Relaxed structures from a DFT study of these cases:
- tetrakis(dimethylamido)hafnium adsorbed on a full inhibitor layer of ethanethiol (bound by EtSH + OH* → C2H5S* + H2O; 3.3 per nm²) on amorphous HfO2 with 6.7 OH per nm²
- the reaction Hf(NMe2)4 → HfC8H24N4(H)* (in which the surface's O-H bond parts, with what it took from the surface in brackets; Hf(NMe2)4 = tetrakis(dimethylamido)hafnium) at a full inhibitor layer of ethanethiol (bound by EtSH + OH* → C2H5S* + H2O; 3.3 per nm²) on amorphous HfO2 with 6.7 OH per nm²
- the reaction [C2H5S]* + Hf(NMe2)4 → NMe2* + [C2H5S]Hf(NMe2)3 (Hf(NMe2)4 = tetrakis(dimethylamido)hafnium) at a full inhibitor layer of ethanethiol (bound by EtSH + OH* → C2H5S* + H2O; 3.3 per nm²) on amorphous HfO2 with 6.7 OH per nm²
- the reaction O-H* + Hf(NMe2)4 → O-Hf(NMe2)3* + HNMe2 (Hf(NMe2)4 = tetrakis(dimethylamido)hafnium) at a full inhibitor layer of ethanethiol (bound by EtSH + OH* → C2H5S* + H2O; 3.3 per nm²) on amorphous HfO2 with 6.7 OH per nm²
- tetrakis(dimethylamido)hafnium adsorbed on a full inhibitor layer of ethanethiol (bound by EtSH + OH* → C2H5S* + H2O; 3.3 per nm²), less one molecule per cell, on amorphous HfO2 with 6.7 OH per nm²
- the reaction O-H* + Hf(NMe2)4 → O-Hf(NMe2)3* + HNMe2 (Hf(NMe2)4 = tetrakis(dimethylamido)hafnium) at a full inhibitor layer of ethanethiol (bound by EtSH + OH* → C2H5S* + H2O; 3.3 per nm²), less one molecule per cell, on amorphous HfO2 with 6.7 OH per nm²
- the reaction [C2H5S]* + Hf(NMe2)4 → NMe2* + [C2H5S]Hf(NMe2)3 (Hf(NMe2)4 = tetrakis(dimethylamido)hafnium) at a full inhibitor layer of ethanethiol (bound by EtSH + OH* → C2H5S* + H2O; 3.3 per nm²), less one molecule per cell, on amorphous HfO2 with 6.7 OH per nm²
- the reaction Hf(NMe2)4 → HfC8H24N4(H)* (in which the surface's O-H bond parts, with what it took from the surface in brackets; Hf(NMe2)4 = tetrakis(dimethylamido)hafnium) at a full inhibitor layer of ethanethiol (bound by EtSH + OH* → C2H5S* + H2O; 3.3 per nm²), less one molecule per cell, on amorphous HfO2 with 6.7 OH per nm²

They can include metastable forms and reference structures, such as a clean host or a free molecule. Learned potentials proposed many of the starting structures, and made any amorphous part.

A slab (C14H50Hf29N4O60S3), relaxed in r2SCAN+rVV10 with the first 49 atoms held:
160
Lattice="11.0452 0 0 -0.3012 10.8186 0 0 0 30" pbc="T T F"
H 3.936 6.808 6
O 4.147 7.473 6.655
H 0.503 1.544 7.021
H 2.618 3.776 7.005
O 1.034 0.885 7.479
O 1.971 3.436 7.627
H 6.892 8.544 7.691
O 1.544 9.102 7.87
O 9.528 8.735 8.066
Hf 3.057 7.979 8.209
H 4.377 10.627 8.22
O 2.018 6.307 8.3
O 4.565 9.685 8.312
O 6.901 8.257 8.61
Hf -0.088 9.996 8.559
O 10.165 4.413 8.75
Hf 2.333 1.742 8.914
O 4.261 1.958 8.916
Hf 1.026 4.792 8.981
H 6.879 6.044 8.958
O 9.872 0.572 9.287
O 6.962 5.309 9.578
O 7.571 2.533 9.751
Hf 8.725 8.243 9.782
O 1.72 0.124 9.932
Hf 5.617 9.168 10.042
O 1.548 3.061 10.13
Hf 8.717 4.309 10.109
O 3.958 7.954 10.117
Hf 5.618 2.347 10.356
O 9.403 6.454 10.389
O 10.53 9.066 10.431
O 5.564 0.263 10.567
Hf 8.797 1.012 10.78
O 7.66 9.826 10.836
O 0.983 5.385 10.872
O 5.046 4.194 10.951
O 6.887 7.56 10.973
O 9.74 2.813 11.216
Hf 6.206 5.764 11.69
O 1.466 8.172 11.661
Hf 0.733 10.249 11.7
Hf -0.152 6.857 11.828
Hf 0.517 3.438 11.92
O 7.726 4.499 11.956
O 4.279 2.079 12.061
O 6.846 1.814 12.203
Hf 3.387 7.977 12.179
O 5.192 9.052 12.168
O 9.989 0.191 12.248
O 1.02 1.51 12.364
O 4.184 6.153 12.361
O 10.272 5.033 12.602
O 2.803 10.185 12.59
Hf 5.146 0.314 12.683
Hf 7.375 8.696 12.749
Hf 4.015 3.969 12.783
O 9.401 8.124 12.801
O 2.032 4.155 13.184
O 6.865 6.84 13.403
O 6.656 10.431 13.539
Hf 7.373 3.18 13.602
O 5.762 4.379 13.613
O 0.43 9.893 13.713
O 0.366 6.854 13.922
Hf 10.79 1.075 13.986
O 8.846 1.788 14.251
O -0.033 3.152 14.262
O 3.017 8.068 14.252
O 3.765 2.786 14.514
O 4.415 0.181 14.632
Hf 10.249 5.124 14.577
Hf 10.132 8.592 14.746
Hf 2.225 10.102 14.741
O 8.265 4.723 14.848
H 4.783 7.551 14.934
O 7.905 8.701 14.94
O 6.443 1.889 15.03
Hf 7.927 0.24 15.142
O 1.573 1.175 15.065
Hf 1.917 3.348 15.145
Hf 7.431 6.647 15.336
O 9.605 10.53 15.34
O 3.295 5.232 15.437
Hf 1.887 6.824 15.413
O 5.383 7.199 15.615
O 9.481 6.82 15.65
O 0.91 8.597 15.847
Hf 4.621 1.777 15.946
O 0.792 5.036 15.852
O 5.357 3.677 16.742
H 6.323 3.688 16.748
Hf 4.632 5.676 16.845
O 2.852 2.706 16.93
O 3.032 7.124 17.148
O 6.779 5.994 17.237
S 3.207 10.448 17.176
H 9.383 5.69 17.271
H 3.175 8.053 17.405
S 7.187 0.71 17.462
H 1.485 0.756 17.744
H 2.999 3.31 17.69
H 10.092 0.136 17.803
H 9.205 3.464 17.931
H 5.51 8.189 17.882
H 10.913 3.936 18.088
H 0.485 6.155 18.084
C 2.09 0.013 18.264
N 9.515 5.531 18.269
H 7.808 9.473 18.346
H 1.21 9.909 18.343
H 10.366 7.457 18.437
C 9.899 4.118 18.462
C 10.63 6.419 18.648
H 7.232 3.199 18.689
C 7.85 10.52 18.656
C 9.584 0.195 18.766
C 5.324 8.403 18.938
H 9.611 1.232 19.106
S 3.919 4.774 19.073
H 5.469 9.485 19.057
H 4.261 8.223 19.158
Hf 7.415 6.045 19.344
H 3.107 1.448 19.522
H 9.865 3.875 19.526
H 2.381 6.577 19.508
H 9.839 10.405 19.485
C 2.543 0.518 19.621
H 7.332 10.589 19.614
H 5.841 2.742 19.659
C 6.87 3.126 19.717
H 10.828 6.316 19.712
N 6.179 7.635 19.817
C 2.988 5.922 20.135
H 2.877 10.605 20.125
H 7.492 2.366 20.218
H 1.676 0.715 20.258
N 6.938 4.397 20.391
H 8.566 8.718 20.418
H 1.384 4.553 20.63
H 3.728 6.534 20.651
N 8.662 6.678 20.886
H 10.176 8.171 20.932
C 2.143 5.155 21.134
C 9.091 8.042 21.093
C 5.977 8.126 21.17
H 6.262 9.188 21.259
H 4.917 8.07 21.461
H 5.298 4.061 21.663
C 6.363 4.333 21.714
H 2.76 4.48 21.731
H 9.046 4.783 21.714
H 1.639 5.846 21.815
H 10.423 5.899 21.788
C 9.325 5.826 21.853
H 6.562 7.557 21.889
H 8.891 8.378 22.124
H 6.451 5.295 22.221
H 6.87 3.576 22.33
H 9.063 6.118 22.884

A slab (C12H43Hf29N3O60S3), relaxed in r2SCAN+rVV10 with the first 49 atoms held:
150
Lattice="11.0452 0 0 -0.3012 10.8186 0 0 0 30" pbc="T T F"
H 3.936 6.808 6
O 4.147 7.473 6.655
H 0.503 1.544 7.021
H 2.618 3.776 7.005
O 1.034 0.885 7.479
O 1.971 3.436 7.627
H 6.892 8.544 7.691
O 1.544 9.102 7.87
O 9.528 8.735 8.066
Hf 3.057 7.979 8.209
H 4.377 10.627 8.22
O 2.018 6.307 8.3
O 4.565 9.685 8.312
O 6.901 8.257 8.61
Hf -0.088 9.996 8.559
O 10.165 4.413 8.75
Hf 2.333 1.742 8.914
O 4.261 1.958 8.916
Hf 1.026 4.792 8.981
H 6.879 6.044 8.958
O 9.872 0.572 9.287
O 6.962 5.309 9.578
O 7.571 2.533 9.751
Hf 8.725 8.243 9.782
O 1.72 0.124 9.932
Hf 5.617 9.168 10.042
O 1.548 3.061 10.13
Hf 8.717 4.309 10.109
O 3.958 7.954 10.117
Hf 5.618 2.347 10.356
O 9.403 6.454 10.389
O 10.53 9.066 10.431
O 5.564 0.263 10.567
Hf 8.797 1.012 10.78
O 7.66 9.826 10.836
O 0.983 5.385 10.872
O 5.046 4.194 10.951
O 6.887 7.56 10.973
O 9.74 2.813 11.216
Hf 6.206 5.764 11.69
O 1.466 8.172 11.661
Hf 0.733 10.249 11.7
Hf -0.152 6.857 11.828
Hf 0.517 3.438 11.92
O 7.726 4.499 11.956
O 4.279 2.079 12.061
O 6.846 1.814 12.203
Hf 3.387 7.977 12.179
O 5.192 9.052 12.168
O 9.986 0.19 12.253
O 1.017 1.505 12.367
O 4.186 6.154 12.363
O 10.281 5.034 12.615
O 2.801 10.184 12.594
Hf 5.153 0.319 12.686
Hf 7.382 8.705 12.744
Hf 4.018 3.967 12.791
O 9.407 8.131 12.798
O 2.033 4.13 13.177
O 6.879 6.842 13.397
O 6.664 10.435 13.537
Hf 7.377 3.18 13.599
O 5.764 4.385 13.626
O 0.432 9.894 13.717
O 0.383 6.854 13.916
Hf 10.792 1.073 13.991
O 8.844 1.78 14.249
O -0.03 3.143 14.269
O 3.021 8.07 14.259
O 3.767 2.765 14.516
O 4.422 0.151 14.638
Hf 10.256 5.122 14.596
Hf 10.129 8.601 14.745
Hf 2.229 10.095 14.744
O 8.272 4.719 14.823
O 7.91 8.715 14.932
O 6.426 1.871 14.987
H 4.802 7.623 14.958
Hf 7.929 0.243 15.15
O 1.581 1.17 15.08
Hf 1.917 3.338 15.137
O 3.285 5.221 15.337
Hf 7.47 6.642 15.31
Hf 1.867 6.83 15.405
O 9.607 10.537 15.355
O 9.492 6.824 15.606
O 5.399 7.228 15.618
Hf 4.633 1.75 15.945
O 0.815 5.03 15.851
O 0.915 8.596 15.853
O 5.368 3.639 16.724
H 6.334 3.638 16.747
Hf 4.628 5.639 16.713
O 2.88 2.732 16.944
O 6.731 5.883 17.118
O 3.062 7.06 17.144
S 3.223 10.423 17.196
S 7.171 0.869 17.449
H 3.216 7.98 17.428
H 1.514 0.762 17.749
H 3.076 3.289 17.715
H 10.699 6.276 17.819
H 10.08 0.33 17.889
H 9.559 4.948 18.037
C 2.115 0.025 18.282
H 5.483 8.352 18.268
H 1.224 9.93 18.388
C 10.033 5.797 18.547
H 7.811 9.736 18.533
C 7.823 10.806 18.746
C 9.544 0.524 18.819
H 10.246 8.455 18.863
H 9.542 1.602 18.994
S 4.346 4.933 19.135
Hf 7.131 6.035 19.135
N 9.044 6.728 19.055
H 10.656 5.387 19.356
C 5.408 8.508 19.352
H 3.169 1.469 19.5
H 2.681 6.627 19.502
H 5.644 9.564 19.522
H 10.09 0.043 19.635
C 2.581 0.557 19.624
H 6.309 2.992 19.559
C 9.685 7.887 19.623
H 4.354 8.369 19.635
H 7.596 0.144 19.687
N 6.295 7.621 20.079
H 8.947 8.549 20.075
H 2.899 10.645 20.148
C 3.226 5.949 20.16
H 1.72 0.794 20.257
H 1.676 4.442 20.254
H 7.755 2.381 20.375
C 6.971 3.151 20.411
N 7.556 4.476 20.394
H 10.413 7.603 20.404
H 3.848 6.535 20.836
C 2.275 5.052 20.933
H 6.383 2.977 21.326
H 9.34 3.833 21.338
C 8.551 4.595 21.442
H 9.029 5.577 21.417
H 1.594 5.656 21.538
C 6.379 7.952 21.482
H 2.821 4.379 21.596
H 6.78 8.966 21.634
H 7.033 7.249 22.005
H 5.394 7.921 21.974
H 8.105 4.458 22.438

A slab (C6H26Hf28O60S3), relaxed in r2SCAN+rVV10 with the first 49 atoms held:
123
Lattice="11.0452 0 0 -0.3012 10.8186 0 0 0 30" pbc="T T F"
H 3.936 6.808 6
O 4.147 7.473 6.655
H 0.503 1.544 7.021
H 2.618 3.776 7.005
O 1.034 0.885 7.479
O 1.971 3.436 7.627
H 6.892 8.544 7.691
O 1.544 9.102 7.87
O 9.528 8.735 8.066
Hf 3.057 7.979 8.209
H 4.377 10.627 8.22
O 2.018 6.307 8.3
O 4.565 9.685 8.312
O 6.901 8.257 8.61
Hf -0.088 9.996 8.559
O 10.165 4.413 8.75
Hf 2.333 1.742 8.914
O 4.261 1.958 8.916
Hf 1.026 4.792 8.981
H 6.879 6.044 8.958
O 9.872 0.572 9.287
O 6.962 5.309 9.578
O 7.571 2.533 9.751
Hf 8.725 8.243 9.782
O 1.72 0.124 9.932
Hf 5.617 9.168 10.042
O 1.548 3.061 10.13
Hf 8.717 4.309 10.109
O 3.958 7.954 10.117
Hf 5.618 2.347 10.356
O 9.403 6.454 10.389
O 10.53 9.066 10.431
O 5.564 0.263 10.567
Hf 8.797 1.012 10.78
O 7.66 9.826 10.836
O 0.983 5.385 10.872
O 5.046 4.194 10.951
O 6.887 7.56 10.973
O 9.74 2.813 11.216
Hf 6.206 5.764 11.69
O 1.466 8.172 11.661
Hf 0.733 10.249 11.7
Hf -0.152 6.857 11.828
Hf 0.517 3.438 11.92
O 7.726 4.499 11.956
O 4.279 2.079 12.061
O 6.846 1.814 12.203
Hf 3.387 7.977 12.179
O 5.192 9.052 12.168
O 9.971 0.188 12.258
O 1.006 1.501 12.36
O 4.185 6.154 12.365
O 10.282 5.033 12.614
O 2.801 10.187 12.59
Hf 5.131 0.317 12.681
Hf 7.384 8.718 12.733
Hf 4.026 3.96 12.806
O 9.402 8.122 12.797
O 2.042 4.131 13.184
O 6.86 6.856 13.382
O 6.66 10.45 13.535
Hf 7.387 3.184 13.595
O 5.778 4.396 13.623
O 0.426 9.893 13.714
O 0.384 6.851 13.917
Hf 10.78 1.072 13.993
O 8.843 1.793 14.274
O -0.024 3.144 14.267
O 3.03 8.07 14.259
O 3.792 2.767 14.532
O 4.42 0.161 14.642
Hf 10.274 5.125 14.597
Hf 10.129 8.603 14.747
Hf 2.225 10.093 14.742
O 8.281 4.728 14.823
O 7.893 8.708 14.912
O 6.468 1.93 15.046
Hf 7.882 0.252 15.149
O 1.576 1.164 15.061
Hf 1.938 3.321 15.147
H 4.828 7.587 15.051
Hf 7.471 6.653 15.263
O 9.577 10.533 15.348
O 3.304 5.217 15.408
Hf 1.887 6.827 15.414
O 9.489 6.829 15.624
O 5.431 7.185 15.7
O 0.909 8.591 15.838
O 0.824 5.031 15.854
Hf 4.633 1.713 16.001
H 6.311 3.6 16.576
O 5.371 3.616 16.795
Hf 4.601 5.603 16.828
O 2.879 2.684 16.94
O 6.767 5.891 17.12
O 3.072 7.111 17.135
S 3.105 10.418 17.221
S 6.757 0.46 17.409
H 3.197 8.035 17.422
H 1.135 0.326 17.494
H 5.858 8.953 17.566
H 3.036 3.264 17.717
H 7.272 5.304 17.689
H 8.379 9.004 17.758
C 1.906 0.008 18.196
C 6.364 9.645 18.241
H 1.084 5.548 18.449
H 0.899 8.796 18.396
C 7.74 9.142 18.634
H 2.167 0.866 18.817
C 1.148 9.646 19.033
S 3.933 4.819 19.117
H 7.656 8.179 19.143
H 5.726 9.788 19.114
H 8.242 9.844 19.301
C 1.25 5.466 19.524
H 2.846 6.918 19.594
H 0.256 9.919 19.604
H 1.921 9.339 19.741
H 1.066 4.43 19.813
C 2.662 5.887 19.888
H 0.52 6.101 20.035
H 2.823 5.809 20.965

A slab (C14H50Hf29N4O60S3), relaxed in r2SCAN+rVV10 with the first 49 atoms held:
160
Lattice="11.0452 0 0 -0.3012 10.8186 0 0 0 30" pbc="T T F"
H 3.936 6.808 6
O 4.147 7.473 6.655
H 0.503 1.544 7.021
H 2.618 3.776 7.005
O 1.034 0.885 7.479
O 1.971 3.436 7.627
H 6.892 8.544 7.691
O 1.544 9.102 7.87
O 9.528 8.735 8.066
Hf 3.057 7.979 8.209
H 4.377 10.627 8.22
O 2.018 6.307 8.3
O 4.565 9.685 8.312
O 6.901 8.257 8.61
Hf -0.088 9.996 8.559
O 10.165 4.413 8.75
Hf 2.333 1.742 8.914
O 4.261 1.958 8.916
Hf 1.026 4.792 8.981
H 6.879 6.044 8.958
O 9.872 0.572 9.287
O 6.962 5.309 9.578
O 7.571 2.533 9.751
Hf 8.725 8.243 9.782
O 1.72 0.124 9.932
Hf 5.617 9.168 10.042
O 1.548 3.061 10.13
Hf 8.717 4.309 10.109
O 3.958 7.954 10.117
Hf 5.618 2.347 10.356
O 9.403 6.454 10.389
O 10.53 9.066 10.431
O 5.564 0.263 10.567
Hf 8.797 1.012 10.78
O 7.66 9.826 10.836
O 0.983 5.385 10.872
O 5.046 4.194 10.951
O 6.887 7.56 10.973
O 9.74 2.813 11.216
Hf 6.206 5.764 11.69
O 1.466 8.172 11.661
Hf 0.733 10.249 11.7
Hf -0.152 6.857 11.828
Hf 0.517 3.438 11.92
O 7.726 4.499 11.956
O 4.279 2.079 12.061
O 6.846 1.814 12.203
Hf 3.387 7.977 12.179
O 5.192 9.052 12.168
O 9.978 0.189 12.257
O 1.013 1.503 12.37
O 4.178 6.152 12.365
O 10.289 5.034 12.606
O 2.8 10.187 12.595
Hf 5.131 0.314 12.68
Hf 7.379 8.705 12.74
Hf 4.033 3.966 12.805
O 9.404 8.116 12.804
O 2.047 4.135 13.181
O 6.847 6.853 13.368
O 6.657 10.45 13.53
Hf 7.394 3.181 13.598
O 5.781 4.386 13.629
O 0.426 9.893 13.718
O 0.393 6.851 13.924
Hf 10.779 1.071 13.998
O 8.843 1.778 14.285
O -0.019 3.149 14.264
O 3.018 8.077 14.262
O 3.795 2.78 14.544
Hf 10.275 5.136 14.589
O 4.414 0.157 14.653
Hf 2.217 10.083 14.743
O 8.308 4.712 14.774
Hf 10.122 8.594 14.753
O 7.896 8.726 14.914
H 4.742 7.621 14.95
Hf 7.887 0.218 15.148
O 1.558 1.169 15.09
O 6.479 1.919 15.068
Hf 1.934 3.344 15.132
Hf 7.45 6.622 15.276
O 3.309 5.23 15.414
Hf 1.897 6.808 15.424
O 9.59 10.531 15.365
O 9.485 6.825 15.634
O 5.362 7.247 15.601
O 0.917 8.589 15.85
O 0.811 5.028 15.873
Hf 4.653 1.726 15.986
H 6.259 3.708 16.67
O 5.311 3.609 16.827
Hf 4.701 5.68 16.802
O 6.727 5.801 16.926
O 2.876 2.74 16.959
H 8.888 3.742 17.18
O 3.044 7.035 17.199
S 3.084 10.429 17.247
S 6.735 0.359 17.418
H 5.748 8.875 17.406
H 1.087 0.289 17.529
H 2.354 2.13 17.49
H 3.15 7.927 17.568
H 8.251 8.814 17.77
H 7.736 2.767 18.114
C 8.556 3.484 18.193
H 7.538 5.221 18.216
C 6.231 9.509 18.151
C 1.569 10.784 18.221
H 9.82 5.819 18.313
H 0.867 8.753 18.34
C 7.549 8.913 18.602
H 9.371 3.006 18.735
H 2.108 0.785 18.907
N 8.119 4.697 18.914
H 7.361 7.914 19.005
C 1.114 9.571 19.016
H 5.539 9.624 18.987
H 4.507 2.917 19.07
H 2.423 4.258 19.15
H 1.951 5.955 19.079
C 9.288 5.54 19.23
S 5.038 5.714 19.41
H 8.025 9.525 19.372
H 4.65 1.206 19.511
H 0.224 9.819 19.602
C 2.28 5.16 19.748
H 8.969 6.454 19.733
H 1.896 9.241 19.705
C 4.517 2.224 19.911
H 9.964 4.991 19.887
H 8.07 1.353 20.33
H 3.526 2.258 20.394
H 1.484 4.967 20.475
C 3.553 5.541 20.484
H 9.795 1.673 20.592
Hf 6.852 4.133 20.73
N 5.567 2.558 20.854
H 3.431 6.49 21.009
C 8.795 1.733 21.054
H 3.812 4.783 21.227
H 7.246 7.051 21.199
H 5.739 0.569 21.545
N 8.467 3.084 21.466
H 8.807 1.045 21.916
C 5.596 1.59 21.933
H 10.462 3.601 21.976
C 6.958 6.779 22.219
N 6.676 5.365 22.319
C 9.448 3.571 22.412
H 4.65 1.591 22.496
H 6.075 7.388 22.467
H 6.409 1.802 22.628
H 9.194 4.577 22.748
H 7.773 7.082 22.893
H 9.511 2.92 23.299
H 6.067 3.91 23.7
C 6.286 4.978 23.656
H 5.387 5.52 23.984
H 7.08 5.189 24.388

A slab (C6H26Hf28O60S3), relaxed in r2SCAN+rVV10 with the first 49 atoms held:
123
Lattice="11.0452 0 0 -0.3012 10.8186 0 0 0 30" pbc="T T F"
H 3.936 6.808 6
O 4.147 7.473 6.655
H 0.503 1.544 7.021
H 2.618 3.776 7.005
O 1.034 0.885 7.479
O 1.971 3.436 7.627
H 6.892 8.544 7.691
O 1.544 9.102 7.87
O 9.528 8.735 8.066
Hf 3.057 7.979 8.209
H 4.377 10.627 8.22
O 2.018 6.307 8.3
O 4.565 9.685 8.312
O 6.901 8.257 8.61
Hf -0.088 9.996 8.559
O 10.165 4.413 8.75
Hf 2.333 1.742 8.914
O 4.261 1.958 8.916
Hf 1.026 4.792 8.981
H 6.879 6.044 8.958
O 9.872 0.572 9.287
O 6.962 5.309 9.578
O 7.571 2.533 9.751
Hf 8.725 8.243 9.782
O 1.72 0.124 9.932
Hf 5.617 9.168 10.042
O 1.548 3.061 10.13
Hf 8.717 4.309 10.109
O 3.958 7.954 10.117
Hf 5.618 2.347 10.356
O 9.403 6.454 10.389
O 10.53 9.066 10.431
O 5.564 0.263 10.567
Hf 8.797 1.012 10.78
O 7.66 9.826 10.836
O 0.983 5.385 10.872
O 5.046 4.194 10.951
O 6.887 7.56 10.973
O 9.74 2.813 11.216
Hf 6.206 5.764 11.69
O 1.466 8.172 11.661
Hf 0.733 10.249 11.7
Hf -0.152 6.857 11.828
Hf 0.517 3.438 11.92
O 7.726 4.499 11.956
O 4.279 2.079 12.061
O 6.846 1.814 12.203
Hf 3.387 7.977 12.179
O 5.192 9.052 12.168
O 9.973 0.19 12.258
O 1.005 1.502 12.36
O 4.182 6.153 12.358
O 10.283 5.034 12.614
O 2.801 10.186 12.59
Hf 5.134 0.318 12.681
Hf 7.384 8.718 12.732
Hf 4.026 3.96 12.806
O 9.401 8.119 12.799
O 2.041 4.134 13.185
O 6.861 6.857 13.381
O 6.664 10.451 13.533
Hf 7.387 3.183 13.598
O 5.777 4.395 13.622
O 0.427 9.895 13.714
O 0.386 6.852 13.918
Hf 10.781 1.073 13.995
O 8.841 1.789 14.274
O -0.024 3.145 14.268
O 3.031 8.069 14.261
O 3.79 2.768 14.533
O 4.422 0.159 14.642
Hf 10.275 5.126 14.598
Hf 10.131 8.604 14.745
Hf 2.227 10.092 14.742
O 8.282 4.731 14.817
O 7.896 8.709 14.91
O 6.465 1.924 15.04
O 1.576 1.165 15.064
Hf 1.937 3.325 15.148
H 4.83 7.59 15.05
Hf 7.884 0.247 15.15
Hf 7.476 6.653 15.263
O 9.579 10.532 15.349
O 3.302 5.217 15.412
Hf 1.887 6.824 15.417
O 9.49 6.83 15.624
O 5.434 7.19 15.702
O 0.912 8.592 15.837
O 0.822 5.032 15.857
Hf 4.636 1.713 15.998
H 6.315 3.605 16.628
O 5.363 3.622 16.784
Hf 4.61 5.61 16.826
O 2.878 2.694 16.945
O 6.777 5.895 17.118
O 3.066 7.102 17.146
S 3.104 10.423 17.222
S 6.754 0.473 17.411
H 3.177 8.023 17.447
H 1.159 0.398 17.503
H 5.748 9.006 17.642
H 3.016 3.261 17.728
H 7.281 5.337 17.715
H 8.261 8.894 17.751
C 1.912 0.03 18.2
H 0.814 8.847 18.329
C 6.313 9.684 18.282
C 7.669 9.109 18.645
H 2.198 0.856 18.85
C 1.107 9.659 18.996
S 4.039 4.851 19.144
H 7.539 8.174 19.195
H 5.713 9.88 19.171
H 8.242 9.801 19.263
H 2.264 6.457 19.434
H 4.319 7.848 19.609
H 0.234 9.951 19.586
H 1.871 9.29 19.682
C 3.093 6.122 20.057
C 3.966 7.289 20.479
H 2.68 5.616 20.929
H 4.842 6.94 21.03
H 3.411 7.981 21.119

A slab (C14H50Hf29N4O60S3), relaxed in r2SCAN+rVV10 with the first 49 atoms held:
160
Lattice="11.0452 0 0 -0.3012 10.8186 0 0 0 30" pbc="T T F"
H 3.936 6.808 6
O 4.147 7.473 6.655
H 0.503 1.544 7.021
H 2.618 3.776 7.005
O 1.034 0.885 7.479
O 1.971 3.436 7.627
H 6.892 8.544 7.691
O 1.544 9.102 7.87
O 9.528 8.735 8.066
Hf 3.057 7.979 8.209
H 4.377 10.627 8.22
O 2.018 6.307 8.3
O 4.565 9.685 8.312
O 6.901 8.257 8.61
Hf -0.088 9.996 8.559
O 10.165 4.413 8.75
Hf 2.333 1.742 8.914
O 4.261 1.958 8.916
Hf 1.026 4.792 8.981
H 6.879 6.044 8.958
O 9.872 0.572 9.287
O 6.962 5.309 9.578
O 7.571 2.533 9.751
Hf 8.725 8.243 9.782
O 1.72 0.124 9.932
Hf 5.617 9.168 10.042
O 1.548 3.061 10.13
Hf 8.717 4.309 10.109
O 3.958 7.954 10.117
Hf 5.618 2.347 10.356
O 9.403 6.454 10.389
O 10.53 9.066 10.431
O 5.564 0.263 10.567
Hf 8.797 1.012 10.78
O 7.66 9.826 10.836
O 0.983 5.385 10.872
O 5.046 4.194 10.951
O 6.887 7.56 10.973
O 9.74 2.813 11.216
Hf 6.206 5.764 11.69
O 1.466 8.172 11.661
Hf 0.733 10.249 11.7
Hf -0.152 6.857 11.828
Hf 0.517 3.438 11.92
O 7.726 4.499 11.956
O 4.279 2.079 12.061
O 6.846 1.814 12.203
Hf 3.387 7.977 12.179
O 5.192 9.052 12.168
O 9.966 0.177 12.257
O 1.001 1.496 12.342
O 4.169 6.147 12.351
O 10.296 5.035 12.602
O 2.802 10.195 12.595
Hf 5.118 0.312 12.685
Hf 7.37 8.727 12.747
Hf 4.032 3.967 12.794
O 9.383 8.099 12.804
O 2.056 4.142 13.183
O 6.788 6.878 13.412
O 6.638 10.461 13.547
Hf 7.375 3.181 13.6
O 5.781 4.413 13.598
O 0.416 9.869 13.705
O 0.383 6.859 13.932
Hf 10.777 1.06 13.977
O -0.023 3.137 14.246
O 3.017 8.081 14.249
O 8.835 1.779 14.262
O 3.831 2.836 14.588
Hf 10.293 5.134 14.583
O 4.415 0.18 14.664
O 8.327 4.71 14.729
Hf 2.216 10.088 14.74
Hf 10.124 8.582 14.753
O 7.886 8.723 14.91
O 1.58 1.14 14.993
Hf 7.909 0.247 15.146
O 6.445 1.988 15.094
Hf 1.92 3.317 15.139
Hf 7.441 6.59 15.248
Hf 1.944 6.825 15.42
O 9.59 10.529 15.353
O 3.345 5.241 15.558
O 9.448 6.809 15.631
O 0.836 5.022 15.848
H 5.099 7.997 15.796
O 0.91 8.587 15.849
Hf 4.626 1.745 16.028
O 5.624 7.283 16.179
H 6.892 4.331 16.616
O 6.64 5.26 16.657
O 2.666 2.505 16.881
Hf 4.577 5.606 17.085
O 3.077 7.197 17.149
S 3.159 10.414 17.241
S 6.929 0.627 17.426
O 5.028 3.461 17.367
H 3.173 8.128 17.427
H 1.217 0.373 17.572
H 2.736 3.092 17.657
H 6.561 9.099 17.909
H 9.008 9.742 17.996
H 0.758 5.792 18.172
C 1.986 0.006 18.253
H 5.406 3.297 18.257
H 0.883 8.831 18.391
C 6.903 9.97 18.469
H 7.142 7.185 18.597
H 2.274 0.836 18.899
S 2.726 4.734 18.939
H 4.746 8.267 18.903
C 8.362 9.843 18.872
H 7.31 5.494 19.033
C 1.26 5.815 19.14
C 1.2 9.635 19.057
N 5.329 6.216 19.191
C 6.781 6.411 19.288
H 1.616 6.83 19.306
H 6.259 10.07 19.345
H 8.69 10.726 19.423
H 5.434 1.143 19.532
H 7.572 2.437 19.534
H 8.508 8.965 19.507
C 4.68 7.46 19.642
H 1.986 9.259 19.718
H 0.348 9.926 19.678
H 3.613 7.295 19.828
H -0.07 4.37 20.051
H 3.995 1.866 20.248
C 0.326 5.368 20.245
C 5.079 1.784 20.347
N 5.706 3.102 20.282
H 10.529 6.065 20.305
H 7.067 6.72 20.304
C 7.154 2.989 20.386
H 7.626 3.972 20.413
H 1.885 2.856 20.629
H 5.138 7.824 20.569
Hf 4.545 4.701 20.81
H 0.831 5.35 21.211
H 5.293 1.284 21.302
H 7.444 2.453 21.303
C 2.059 2.874 21.705
H 2.266 1.844 22.039
N 3.153 3.76 22.052
H 1.117 3.175 22.19
N 5.34 5.836 22.297
H 7.243 4.953 22.425
H 3.523 6.88 22.497
C 6.641 5.723 22.914
H 7.203 6.668 22.864
H 4.961 7.832 22.904
C 4.517 6.827 22.956
C 3.271 3.763 23.503
H 4.137 4.335 23.83
H 3.379 2.738 23.89
H 2.374 4.185 23.984
H 6.56 5.452 23.979
H 4.367 6.59 24.02
